Relaxed structures from a DFT study of these cases:
- a 2-atom Ta cluster on α-cristobalite SiO2(101) with 4.9 F per nm²
- a single Ta adatom on α-cristobalite SiO2(101) with 4.9 F per nm²
- a 3-atom Ta cluster on α-cristobalite SiO2(101) with 4.9 F per nm²
- a 4-atom Ta cluster on α-cristobalite SiO2(101) with 4.9 F per nm²
- a 5-atom Ta cluster on α-cristobalite SiO2(101) with 4.9 F per nm²
- a 6-atom Ta cluster on α-cristobalite SiO2(101) with 4.9 F per nm²

They can include metastable forms and reference structures, such as a clean host or a free molecule. Learned potentials proposed many of the starting structures, and made any amorphous part.

A slab (F8H8O56Si32Ta4), relaxed in PBEsol with the first 40 atoms held:
108
Lattice="12.8567 0 0 -2.0524 12.6918 0 0 0 26.7" pbc="T T F"
H 7.08 2.814 2
H 3.353 5.987 2
H -0.375 9.16 2
H 8.755 12.333 2
H 1.73 0.184 2.474
H 10.859 3.357 2.474
H 7.132 6.53 2.474
H 3.405 9.703 2.474
O 5.86 1.102 3.332
O 2.133 4.275 3.332
O 11.262 7.448 3.332
O 7.535 10.621 3.332
Si 6.589 2.542 3.355
Si 2.862 5.715 3.355
Si -0.866 8.888 3.355
Si 8.264 12.061 3.355
Si 2.254 0.294 3.843
O 9.267 0.518 3.774
Si 11.383 3.467 3.843
O 5.539 3.691 3.774
Si 7.656 6.64 3.843
O 1.812 6.864 3.774
Si 3.929 9.813 3.843
O 10.941 10.037 3.774
O 0 2.816 3.898
O 9.129 5.989 3.898
O 5.402 9.162 3.898
O 1.675 12.335 3.898
Si 5.232 0.017 4.345
O 2.383 1.84 4.29
Si 1.505 3.19 4.345
O 11.512 5.013 4.29
Si 10.634 6.363 4.345
O 7.785 8.186 4.29
Si 6.907 9.536 4.345
O 4.058 11.359 4.29
O 7.806 2.578 4.414
O 4.078 5.75 4.414
O 0.351 8.923 4.414
O 9.48 12.096 4.414
Si 9.106 1.722 4.846
O 10.413 2.677 4.884
Si 5.376 4.887 4.866
O 6.684 5.848 4.881
Si 1.653 8.063 4.858
O 2.958 9.025 4.884
Si 10.781 11.238 4.856
O -0.766 12.191 4.884
O 1.547 3.84 5.826
O 10.682 6.997 5.841
O 6.946 10.17 5.844
O 5.25 0.579 5.87
O 8.885 1.135 6.338
O 5.179 4.299 6.364
O 1.465 7.479 6.359
O 10.569 10.648 6.351
Si 4.778 0.463 7.42
Si 1.124 3.608 7.374
O 9.433 5.282 7.368
Si 10.168 6.722 7.351
O 5.707 8.451 7.379
Si 6.451 9.884 7.357
O 0.388 2.163 7.45
O 11.119 0.659 7.679
O 1.997 11.721 7.653
Si 9.641 1.295 7.766
O 3.799 1.671 7.771
Si 5.832 4.44 7.846
O 0.023 4.742 7.769
Si 2.109 7.634 7.844
O 9.104 7.869 7.773
O -0.145 10.15 7.822
Si -1.631 10.806 7.827
O 5.39 11.026 7.82
O 7.315 3.774 7.852
O 3.581 6.966 7.898
O 9.744 2.836 8.246
Si 12.564 1.014 8.341
O 2.395 3.769 8.346
Si 8.81 4.149 8.331
O 6.009 6.004 8.262
O 2.275 9.197 8.261
O -1.477 12.344 8.292
O 6.111 0.532 8.378
O 11.391 6.795 8.409
Si 5.088 7.322 8.354
O 7.683 9.963 8.403
Si 1.32 10.485 8.404
O 8.757 0.459 8.839
Si -0.159 5.937 8.837
Si 8.972 9.082 8.835
Si 5.335 12.321 8.77
O 1.133 6.906 8.905
O 10.296 10.002 8.881
O 4.911 3.699 8.959
Si 3.429 2.671 9.053
F 1.995 1.638 9.582
F 12.272 1.465 9.831
F 8.802 4.674 9.824
F 5.103 7.861 9.842
F 1.136 10.756 9.987
F -0.39 5.362 10.288
F 8.737 8.519 10.288
F 5.095 11.886 10.302
Ta 4.904 3.175 11.107
Ta 5.5 0.801 11.296
Ta 2.951 1.754 11.492
Ta 1.654 12.163 11.963

A slab (F8H8O56Si32Ta4), relaxed in rev-vdW-DF2 with the first 40 atoms held:
108
Lattice="12.8567 0 0 -2.0524 12.6918 0 0 0 26.7" pbc="T T F"
H 7.08 2.814 2
H 3.353 5.987 2
H -0.375 9.16 2
H 8.755 12.333 2
H 1.73 0.184 2.474
H 10.859 3.357 2.474
H 7.132 6.53 2.474
H 3.405 9.703 2.474
O 5.86 1.102 3.332
O 2.133 4.275 3.332
O 11.262 7.448 3.332
O 7.535 10.621 3.332
Si 6.589 2.542 3.355
Si 2.862 5.715 3.355
Si -0.866 8.888 3.355
Si 8.264 12.061 3.355
Si 2.254 0.294 3.843
O 9.267 0.518 3.774
Si 11.383 3.467 3.843
O 5.539 3.691 3.774
Si 7.656 6.64 3.843
O 1.812 6.864 3.774
Si 3.929 9.813 3.843
O 10.941 10.037 3.774
O 0 2.816 3.898
O 9.129 5.989 3.898
O 5.402 9.162 3.898
O 1.675 12.335 3.898
Si 5.232 0.017 4.345
O 2.383 1.84 4.29
Si 1.505 3.19 4.345
O 11.512 5.013 4.29
Si 10.634 6.363 4.345
O 7.785 8.186 4.29
Si 6.907 9.536 4.345
O 4.058 11.359 4.29
O 7.806 2.578 4.414
O 4.078 5.75 4.414
O 0.351 8.923 4.414
O 9.48 12.096 4.414
Si 9.104 1.719 4.853
O 10.415 2.675 4.893
Si 5.374 4.884 4.871
O 6.686 5.847 4.891
Si 1.651 8.059 4.864
O 2.96 9.024 4.893
Si 10.779 11.235 4.863
O -0.765 12.19 4.894
O 1.552 3.845 5.829
O 10.687 7.01 5.84
O 6.942 10.185 5.844
O 5.247 0.614 5.858
O 8.876 1.116 6.343
O 5.172 4.278 6.365
O 1.459 7.453 6.359
O 10.562 10.63 6.355
O 9.45 5.252 7.332
Si 10.163 6.709 7.345
O 5.713 8.431 7.349
Si 4.777 0.463 7.406
O 0.399 2.132 7.435
Si 1.114 3.593 7.375
Si 6.442 9.878 7.355
O 2.013 11.702 7.609
O 11.119 0.616 7.669
Si 9.641 1.26 7.771
O 3.781 1.649 7.797
O 7.329 3.74 7.836
Si 5.844 4.413 7.841
O -0.002 4.717 7.774
Si 2.117 7.605 7.841
O 9.077 7.837 7.777
O -0.131 10.119 7.806
Si -1.623 10.772 7.83
O 5.367 11.002 7.838
O 3.591 6.927 7.885
O 9.762 2.806 8.247
O 2.296 9.173 8.244
Si 12.566 0.984 8.329
Si 8.828 4.125 8.31
O 6.032 5.982 8.253
Si 5.102 7.3 8.332
O -1.468 12.313 8.302
O 6.116 0.541 8.35
O 2.377 3.763 8.366
O 11.382 6.785 8.415
O 7.678 9.952 8.404
Si 1.34 10.469 8.381
Si -0.17 5.919 8.844
Si 8.96 9.058 8.839
Si 5.312 12.311 8.781
O 8.752 0.429 8.85
O 1.136 6.878 8.905
O 10.303 9.959 8.882
O 4.924 3.677 8.959
Si 3.428 2.674 9.067
F 2.004 1.597 9.616
F 12.265 1.459 9.817
F 8.815 4.678 9.799
F 5.116 7.856 9.822
F 1.176 10.775 9.956
F -0.4 5.34 10.3
F 8.716 8.493 10.297
F 5.037 11.891 10.316
Ta 4.899 3.203 11.154
Ta 5.514 0.837 11.518
Ta 2.937 1.781 11.54
Ta 1.635 12.204 12.155

A slab (F8H8O56Si32Ta4), relaxed in PBEsol with the first 40 atoms held:
108
Lattice="12.8567 0 0 -2.0524 12.6918 0 0 0 26.7" pbc="T T F"
H 7.08 2.814 2
H 3.353 5.987 2
H -0.375 9.16 2
H 8.755 12.333 2
H 1.73 0.184 2.474
H 10.859 3.357 2.474
H 7.132 6.53 2.474
H 3.405 9.703 2.474
O 5.86 1.102 3.332
O 2.133 4.275 3.332
O 11.262 7.448 3.332
O 7.535 10.621 3.332
Si 6.589 2.542 3.355
Si 2.862 5.715 3.355
Si -0.866 8.888 3.355
Si 8.264 12.061 3.355
Si 2.254 0.294 3.843
O 9.267 0.518 3.774
Si 11.383 3.467 3.843
O 5.539 3.691 3.774
Si 7.656 6.64 3.843
O 1.812 6.864 3.774
Si 3.929 9.813 3.843
O 10.941 10.037 3.774
O 0 2.816 3.898
O 9.129 5.989 3.898
O 5.402 9.162 3.898
O 1.675 12.335 3.898
Si 5.232 0.017 4.345
O 2.383 1.84 4.29
Si 1.505 3.19 4.345
O 11.512 5.013 4.29
Si 10.634 6.363 4.345
O 7.785 8.186 4.29
Si 6.907 9.536 4.345
O 4.058 11.359 4.29
O 7.806 2.578 4.414
O 4.078 5.75 4.414
O 0.351 8.923 4.414
O 9.48 12.096 4.414
Si 9.104 1.72 4.854
O 10.413 2.674 4.883
Si 5.375 4.888 4.861
O 6.685 5.846 4.882
Si 1.653 8.066 4.859
O 2.961 9.023 4.883
Si 10.781 11.238 4.857
O -0.767 12.191 4.884
O 5.291 0.635 5.836
O 10.669 6.983 5.848
O 6.944 10.17 5.844
O 1.55 3.8 5.851
O 8.872 1.138 6.349
O 10.571 10.639 6.349
O 5.153 4.305 6.357
O 1.459 7.51 6.37
Si 10.134 6.698 7.349
O 5.677 8.447 7.348
Si 6.423 9.882 7.348
Si 4.769 0.463 7.357
Si 1.083 3.575 7.392
O 9.396 5.258 7.361
O 0.308 2.15 7.458
O 1.941 11.726 7.457
O 3.814 1.695 7.707
O 11.043 0.641 7.77
Si 9.564 1.279 7.811
Si 5.779 4.45 7.844
O 0.018 4.753 7.757
O 9.065 7.843 7.766
Si -1.665 10.795 7.842
O 5.361 11.016 7.807
O 7.256 3.774 7.875
O 3.54 7.001 7.944
Si 2.072 7.682 7.866
O -0.173 10.159 7.889
O 9.672 2.821 8.294
Si 8.755 4.147 8.343
O 5.966 6.012 8.265
O 2.237 9.242 8.298
O -1.543 12.332 8.31
O 6.047 0.476 8.362
Si 12.507 1.005 8.375
O 2.302 3.681 8.441
O 11.346 6.768 8.419
Si 5.062 7.343 8.351
O 7.644 9.937 8.411
Si 1.312 10.564 8.368
Si -0.183 5.938 8.834
Si 8.933 9.055 8.83
Si 5.251 12.276 8.809
O 8.658 0.453 8.874
O 1.085 6.938 8.906
O 10.256 9.975 8.876
Si 3.408 2.598 9.047
O 4.826 3.748 8.954
F 2.093 1.421 9.554
F 8.741 4.704 9.825
F 5.121 7.894 9.836
F 12.29 1.475 9.87
F 1.259 11.074 9.887
F -0.395 5.353 10.284
F 8.706 8.486 10.283
F 5.016 11.755 10.303
Ta 4.904 3.282 11.117
Ta 3.582 1.041 11.168
Ta 6.035 1.167 11.864
Ta 4.242 2.139 13.343

A slab (F8H8O56Si32Ta4), relaxed in rev-vdW-DF2 with the first 40 atoms held:
108
Lattice="12.8567 0 0 -2.0524 12.6918 0 0 0 26.7" pbc="T T F"
H 7.08 2.814 2
H 3.353 5.987 2
H -0.375 9.16 2
H 8.755 12.333 2
H 1.73 0.184 2.474
H 10.859 3.357 2.474
H 7.132 6.53 2.474
H 3.405 9.703 2.474
O 5.86 1.102 3.332
O 2.133 4.275 3.332
O 11.262 7.448 3.332
O 7.535 10.621 3.332
Si 6.589 2.542 3.355
Si 2.862 5.715 3.355
Si -0.866 8.888 3.355
Si 8.264 12.061 3.355
Si 2.254 0.294 3.843
O 9.267 0.518 3.774
Si 11.383 3.467 3.843
O 5.539 3.691 3.774
Si 7.656 6.64 3.843
O 1.812 6.864 3.774
Si 3.929 9.813 3.843
O 10.941 10.037 3.774
O 0 2.816 3.898
O 9.129 5.989 3.898
O 5.402 9.162 3.898
O 1.675 12.335 3.898
Si 5.232 0.017 4.345
O 2.383 1.84 4.29
Si 1.505 3.19 4.345
O 11.512 5.013 4.29
Si 10.634 6.363 4.345
O 7.785 8.186 4.29
Si 6.907 9.536 4.345
O 4.058 11.359 4.29
O 7.806 2.578 4.414
O 4.078 5.75 4.414
O 0.351 8.923 4.414
O 9.48 12.096 4.414
Si 9.101 1.716 4.861
O 10.415 2.672 4.893
Si 5.374 4.886 4.863
O 6.687 5.846 4.892
Si 1.652 8.062 4.864
O 2.962 9.022 4.892
Si 10.778 11.234 4.864
O -0.766 12.19 4.894
O 5.292 0.645 5.84
O 10.669 6.996 5.847
O 6.953 10.184 5.84
O 1.549 3.81 5.851
O 8.856 1.122 6.352
O 5.143 4.284 6.352
O 1.449 7.481 6.368
O 10.56 10.62 6.353
O 9.386 5.248 7.333
Si 10.114 6.7 7.342
O 5.653 8.449 7.31
Si 6.399 9.891 7.334
Si 4.747 0.459 7.356
O 0.291 2.132 7.433
Si 1.054 3.571 7.385
O 1.909 11.719 7.425
O 3.791 1.693 7.722
O -0.024 4.744 7.749
O 11.022 0.601 7.777
Si 9.545 1.256 7.82
Si 5.782 4.441 7.834
O 9.03 7.838 7.755
Si -1.674 10.772 7.848
O 5.328 11.029 7.77
O 7.254 3.744 7.875
O 3.54 6.966 7.942
Si 2.071 7.656 7.864
O -0.182 10.125 7.895
O 5.99 6.011 8.233
O 9.68 2.808 8.287
Si 8.759 4.134 8.327
Si 5.067 7.334 8.325
O 2.247 9.226 8.271
O -1.543 12.317 8.306
O 5.995 0.46 8.404
Si 12.494 0.986 8.361
O 11.318 6.769 8.428
O 7.608 9.935 8.418
Si 1.312 10.545 8.351
O 2.264 3.682 8.452
Si -0.21 5.929 8.835
Si 8.898 9.046 8.832
Si 5.215 12.257 8.822
O 8.617 0.451 8.885
O 4.809 3.766 8.947
O 1.073 6.92 8.905
O 10.23 9.961 8.882
Si 3.387 2.612 9.053
F 2.097 1.394 9.579
F 8.748 4.713 9.809
F 5.138 7.895 9.812
F 12.286 1.48 9.857
F 1.282 11.059 9.871
F -0.419 5.33 10.286
F 8.668 8.459 10.284
F 4.99 11.687 10.296
Ta 4.839 3.407 11.144
Ta 3.52 1.156 11.286
Ta 5.939 1.356 12.129
Ta 4.047 2.432 13.423

A slab (F8H8O56Si32Ta5, net moment 1 μB), relaxed in r2SCAN+rVV10 with the first 40 atoms held:
109
Lattice="12.8567 0 0 -2.0524 12.6918 0 0 0 26.7" pbc="T T F"
H 7.08 2.814 2
H 3.353 5.987 2
H -0.375 9.16 2
H 8.755 12.333 2
H 1.73 0.184 2.474
H 10.859 3.357 2.474
H 7.132 6.53 2.474
H 3.405 9.703 2.474
O 5.86 1.102 3.332
O 2.133 4.275 3.332
O 11.262 7.448 3.332
O 7.535 10.621 3.332
Si 6.589 2.542 3.355
Si 2.862 5.715 3.355
Si -0.866 8.888 3.355
Si 8.264 12.061 3.355
Si 2.254 0.294 3.843
O 9.267 0.518 3.774
Si 11.383 3.467 3.843
O 5.539 3.691 3.774
Si 7.656 6.64 3.843
O 1.812 6.864 3.774
Si 3.929 9.813 3.843
O 10.941 10.037 3.774
O 0 2.816 3.898
O 9.129 5.989 3.898
O 5.402 9.162 3.898
O 1.675 12.335 3.898
Si 5.232 0.017 4.345
O 2.383 1.84 4.29
Si 1.505 3.19 4.345
O 11.512 5.013 4.29
Si 10.634 6.363 4.345
O 7.785 8.186 4.29
Si 6.907 9.536 4.345
O 4.058 11.359 4.29
O 7.806 2.578 4.414
O 4.078 5.75 4.414
O 0.351 8.923 4.414
O 9.48 12.096 4.414
Si 9.106 1.723 4.836
Si 5.376 4.892 4.847
Si 1.646 8.065 4.843
Si 10.775 11.234 4.845
O 10.41 2.673 4.865
O 6.679 5.846 4.864
O 2.951 9.02 4.864
O -0.776 12.191 4.863
O 5.286 0.636 5.845
O 1.543 3.814 5.834
O 10.661 6.996 5.83
O 6.943 10.166 5.826
O 8.913 1.14 6.327
O 5.184 4.289 6.331
O 1.425 7.476 6.326
O 10.564 10.633 6.324
Si 4.723 0.353 7.328
Si 1.015 3.561 7.334
Si 6.46 9.909 7.339
O 1.943 11.609 7.309
O 0.271 2.129 7.37
O 9.386 5.391 7.426
Si 10.146 6.824 7.354
O 5.71 8.484 7.411
O 3.675 1.501 7.746
O -0.026 4.713 7.747
O 5.383 11.076 7.708
Si 9.548 1.338 7.797
Si 5.803 4.446 7.817
O 3.579 6.981 7.753
Si 2.102 7.614 7.787
O 9.19 8.032 7.755
O -0.176 10.124 7.829
Si -1.654 10.782 7.795
O 11.004 0.653 7.879
O 7.292 3.822 7.866
O 9.696 2.891 8.2
O 2.231 9.166 8.224
O -1.485 12.351 8.174
Si 12.52 0.974 8.301
Si 8.783 4.217 8.33
O 5.9 5.984 8.266
Si 5.049 7.342 8.328
Si 1.322 10.485 8.277
O 5.919 0.372 8.431
O 2.248 3.597 8.374
O 11.42 6.823 8.356
O 7.685 10.059 8.364
Si 5.231 12.287 8.74
O 8.546 0.579 8.815
Si 3.531 2.722 8.794
O 4.858 3.622 8.831
Si -0.174 5.938 8.788
O 1.166 6.828 8.837
O 10.281 10.035 8.88
Si 8.804 9.01 9.045
F 7.489 7.73 9.572
F 12.547 1.48 9.808
F 8.781 4.667 9.838
F 4.839 7.852 9.802
F 1.324 11.041 9.752
F 3.298 2.144 10.233
F -0.408 5.361 10.228
F 5.202 11.665 10.224
Ta 10.211 10.01 11.093
Ta 7.432 10.904 11.148
Ta 8.26 8.518 11.47
Ta 9.441 12.282 11.791
Ta 8.669 10.429 13.331

A slab (F8H8O56Si32Ta5, net moment 1 μB), relaxed in r2SCAN+rVV10 with the first 40 atoms held:
109
Lattice="12.8567 0 0 -2.0524 12.6918 0 0 0 26.7" pbc="T T F"
H 7.08 2.814 2
H 3.353 5.987 2
H -0.375 9.16 2
H 8.755 12.333 2
H 1.73 0.184 2.474
H 10.859 3.357 2.474
H 7.132 6.53 2.474
H 3.405 9.703 2.474
O 5.86 1.102 3.332
O 2.133 4.275 3.332
O 11.262 7.448 3.332
O 7.535 10.621 3.332
Si 6.589 2.542 3.355
Si 2.862 5.715 3.355
Si -0.866 8.888 3.355
Si 8.264 12.061 3.355
Si 2.254 0.294 3.843
O 9.267 0.518 3.774
Si 11.383 3.467 3.843
O 5.539 3.691 3.774
Si 7.656 6.64 3.843
O 1.812 6.864 3.774
Si 3.929 9.813 3.843
O 10.941 10.037 3.774
O 0 2.816 3.898
O 9.129 5.989 3.898
O 5.402 9.162 3.898
O 1.675 12.335 3.898
Si 5.232 0.017 4.345
O 2.383 1.84 4.29
Si 1.505 3.19 4.345
O 11.512 5.013 4.29
Si 10.634 6.363 4.345
O 7.785 8.186 4.29
Si 6.907 9.536 4.345
O 4.058 11.359 4.29
O 7.806 2.578 4.414
O 4.078 5.75 4.414
O 0.351 8.923 4.414
O 9.48 12.096 4.414
Si 9.104 1.719 4.846
Si 5.374 4.893 4.839
Si 1.647 8.063 4.847
Si 10.779 11.238 4.844
O 10.409 2.671 4.867
O 6.679 5.846 4.869
O 2.952 9.02 4.864
O -0.774 12.195 4.865
O 5.287 0.678 5.821
O 1.553 3.791 5.847
O 10.664 6.994 5.828
O 6.926 10.145 5.843
O 8.902 1.119 6.33
O 5.143 4.3 6.323
O 1.449 7.472 6.33
O 10.589 10.645 6.33
O 1.901 11.653 7.24
Si 4.73 0.367 7.296
Si 6.385 9.876 7.338
Si 1.008 3.665 7.362
O 9.419 5.324 7.394
Si 10.169 6.758 7.35
O 5.639 8.442 7.37
O 0.226 2.252 7.488
O 3.658 1.499 7.735
O 7.312 3.817 7.746
O 0.13 4.934 7.728
O 9.103 7.928 7.714
O 5.328 11.029 7.738
Si 9.513 1.281 7.819
Si 5.837 4.439 7.775
Si 2.047 7.677 7.814
Si -1.656 10.841 7.814
O 10.998 0.648 7.877
O 3.5 6.964 7.905
O -0.188 10.171 7.909
O 2.277 9.249 8.142
O 5.908 5.979 8.248
O -1.496 12.411 8.172
Si 12.489 1.03 8.346
O 9.633 2.821 8.257
Si 8.784 4.182 8.32
Si 5.013 7.311 8.325
Si 1.336 10.542 8.256
O 5.921 0.395 8.381
O 2.288 3.648 8.397
O 11.374 6.853 8.389
O 7.6 9.941 8.396
Si 3.576 2.745 8.727
O 8.539 0.481 8.826
O 4.926 3.588 8.811
Si 8.931 9.115 8.787
O 10.204 10.104 8.842
Si 5.181 12.24 8.793
O 0.994 7.11 8.89
Si -0.324 5.862 9.034
F 11.268 4.574 9.577
F 1.422 11.114 9.723
F 8.585 4.678 9.8
F 5.067 7.832 9.82
F 12.494 1.431 9.87
F 3.26 2.243 10.223
F 8.737 8.524 10.228
F 4.964 11.668 10.237
Ta 2.006 4.171 11.135
Ta 1.05 6.915 11.065
Ta -0.404 4.929 11.406
Ta 3.308 6.199 11.831
Ta 1.45 5.384 13.332

A slab (F8H8O56Si32Ta5, net moment 1 μB), relaxed in r2SCAN+rVV10 with the first 40 atoms held:
109
Lattice="12.8567 0 0 -2.0524 12.6918 0 0 0 26.7" pbc="T T F"
H 7.08 2.814 2
H 3.353 5.987 2
H -0.375 9.16 2
H 8.755 12.333 2
H 1.73 0.184 2.474
H 10.859 3.357 2.474
H 7.132 6.53 2.474
H 3.405 9.703 2.474
O 5.86 1.102 3.332
O 2.133 4.275 3.332
O 11.262 7.448 3.332
O 7.535 10.621 3.332
Si 6.589 2.542 3.355
Si 2.862 5.715 3.355
Si -0.866 8.888 3.355
Si 8.264 12.061 3.355
Si 2.254 0.294 3.843
O 9.267 0.518 3.774
Si 11.383 3.467 3.843
O 5.539 3.691 3.774
Si 7.656 6.64 3.843
O 1.812 6.864 3.774
Si 3.929 9.813 3.843
O 10.941 10.037 3.774
O 0 2.816 3.898
O 9.129 5.989 3.898
O 5.402 9.162 3.898
O 1.675 12.335 3.898
Si 5.232 0.017 4.345
O 2.383 1.84 4.29
Si 1.505 3.19 4.345
O 11.512 5.013 4.29
Si 10.634 6.363 4.345
O 7.785 8.186 4.29
Si 6.907 9.536 4.345
O 4.058 11.359 4.29
O 7.806 2.578 4.414
O 4.078 5.75 4.414
O 0.351 8.923 4.414
O 9.48 12.096 4.414
Si 9.104 1.719 4.846
Si 5.374 4.894 4.839
Si 1.647 8.062 4.848
Si 10.779 11.238 4.845
O 10.41 2.671 4.867
O 6.68 5.845 4.867
O 2.951 9.02 4.864
O -0.775 12.195 4.866
O 5.264 0.667 5.83
O 1.554 3.81 5.831
O 10.672 6.983 5.834
O 6.946 10.168 5.832
O 8.902 1.12 6.33
O 5.145 4.307 6.326
O 1.448 7.466 6.333
O 10.589 10.648 6.333
Si 4.745 0.35 7.32
Si 1.016 3.631 7.339
O 5.679 8.42 7.293
Si 6.406 9.861 7.32
O 1.93 11.626 7.286
O 0.29 2.189 7.443
O 9.454 5.312 7.425
Si 10.208 6.743 7.366
O 7.328 3.819 7.716
O 0.053 4.837 7.715
O 9.136 7.902 7.741
O 5.336 10.993 7.747
O 11.017 0.649 7.848
Si 9.524 1.267 7.816
O 3.682 1.476 7.804
Si 5.858 4.453 7.769
Si 2.071 7.634 7.812
Si -1.651 10.821 7.818
O 3.543 6.961 7.867
O -0.182 10.152 7.896
O 5.944 5.989 8.246
O 2.254 9.2 8.191
O -1.489 12.383 8.204
Si 12.508 1.012 8.328
O 9.626 2.801 8.281
O 2.311 3.662 8.339
Si 8.79 4.171 8.333
Si 5.051 7.324 8.294
Si 1.335 10.511 8.282
O 5.963 0.386 8.374
O 11.441 6.853 8.382
O 7.615 9.916 8.385
Si 3.586 2.775 8.724
O 8.577 0.436 8.822
O 4.938 3.615 8.813
Si 8.942 9.097 8.799
O 10.215 10.084 8.849
Si 5.207 12.212 8.793
O 1.093 6.958 8.901
Si -0.33 5.777 9.024
F 11.117 4.631 9.582
F 12.494 1.464 9.839
F 8.519 4.65 9.809
F 5.096 7.918 9.75
F 1.395 11.079 9.751
F 8.741 8.522 10.245
F 4.98 11.655 10.241
F 3.26 2.36 10.254
Ta 1.209 6.607 11.059
Ta 2.025 4.157 11.321
Ta -0.459 4.767 11.394
Ta 3.059 6.032 12.816
Ta 0.948 5.172 13.54

A slab (F8H8O56Si32Ta5, net moment 1 μB), relaxed in r2SCAN+rVV10 with the first 40 atoms held:
109
Lattice="12.8567 0 0 -2.0524 12.6918 0 0 0 26.7" pbc="T T F"
H 7.08 2.814 2
H 3.353 5.987 2
H -0.375 9.16 2
H 8.755 12.333 2
H 1.73 0.184 2.474
H 10.859 3.357 2.474
H 7.132 6.53 2.474
H 3.405 9.703 2.474
O 5.86 1.102 3.332
O 2.133 4.275 3.332
O 11.262 7.448 3.332
O 7.535 10.621 3.332
Si 6.589 2.542 3.355
Si 2.862 5.715 3.355
Si -0.866 8.888 3.355
Si 8.264 12.061 3.355
Si 2.254 0.294 3.843
O 9.267 0.518 3.774
Si 11.383 3.467 3.843
O 5.539 3.691 3.774
Si 7.656 6.64 3.843
O 1.812 6.864 3.774
Si 3.929 9.813 3.843
O 10.941 10.037 3.774
O 0 2.816 3.898
O 9.129 5.989 3.898
O 5.402 9.162 3.898
O 1.675 12.335 3.898
Si 5.232 0.017 4.345
O 2.383 1.84 4.29
Si 1.505 3.19 4.345
O 11.512 5.013 4.29
Si 10.634 6.363 4.345
O 7.785 8.186 4.29
Si 6.907 9.536 4.345
O 4.058 11.359 4.29
O 7.806 2.578 4.414
O 4.078 5.75 4.414
O 0.351 8.923 4.414
O 9.48 12.096 4.414
Si 9.106 1.723 4.837
Si 5.376 4.892 4.848
Si 1.646 8.065 4.844
Si 10.775 11.233 4.846
O 10.411 2.673 4.868
O 6.68 5.846 4.867
O 2.951 9.02 4.866
O -0.776 12.191 4.866
O 5.287 0.641 5.843
O 1.54 3.812 5.836
O 10.662 7.001 5.828
O 6.948 10.164 5.827
O 8.907 1.139 6.327
O 5.184 4.288 6.333
O 1.427 7.473 6.327
O 10.56 10.627 6.323
Si 4.725 0.356 7.327
Si 1.02 3.562 7.34
Si 6.465 9.907 7.342
O 1.952 11.608 7.305
O 0.285 2.126 7.393
O 9.398 5.383 7.418
Si 10.147 6.824 7.353
O 5.715 8.482 7.414
O 3.675 1.5 7.749
O 5.387 11.075 7.706
Si 9.551 1.335 7.794
Si 5.811 4.444 7.818
O -0.025 4.711 7.754
O 3.583 6.977 7.753
Si 2.107 7.612 7.788
O 9.18 8.023 7.76
O -0.167 10.119 7.811
Si -1.651 10.767 7.792
O 11.008 0.649 7.861
O 7.3 3.82 7.861
O 9.704 2.886 8.202
O 2.239 9.165 8.224
O -1.484 12.338 8.173
Si 12.521 0.96 8.3
Si 8.792 4.215 8.327
O 5.907 5.982 8.268
Si 5.053 7.339 8.331
Si 1.327 10.484 8.271
O 5.922 0.377 8.43
O 2.261 3.609 8.373
O 11.422 6.829 8.353
O 7.686 10.06 8.377
Si 5.233 12.287 8.737
O 8.553 0.574 8.815
Si 3.537 2.725 8.796
O 4.87 3.616 8.834
Si -0.174 5.942 8.791
O 1.169 6.829 8.84
O 10.3 10.008 8.878
Si 8.804 8.997 9.06
F 7.495 7.744 9.577
F 1.317 11.042 9.746
F 12.527 1.449 9.819
F 8.788 4.669 9.835
F 4.842 7.848 9.806
F 3.297 2.149 10.236
F -0.412 5.369 10.233
F 5.207 11.662 10.22
Ta 10.229 10.028 11.088
Ta 7.447 10.924 11.074
Ta 8.267 8.55 11.494
Ta 9.458 12.321 11.698
Ta 8.656 10.516 13.289
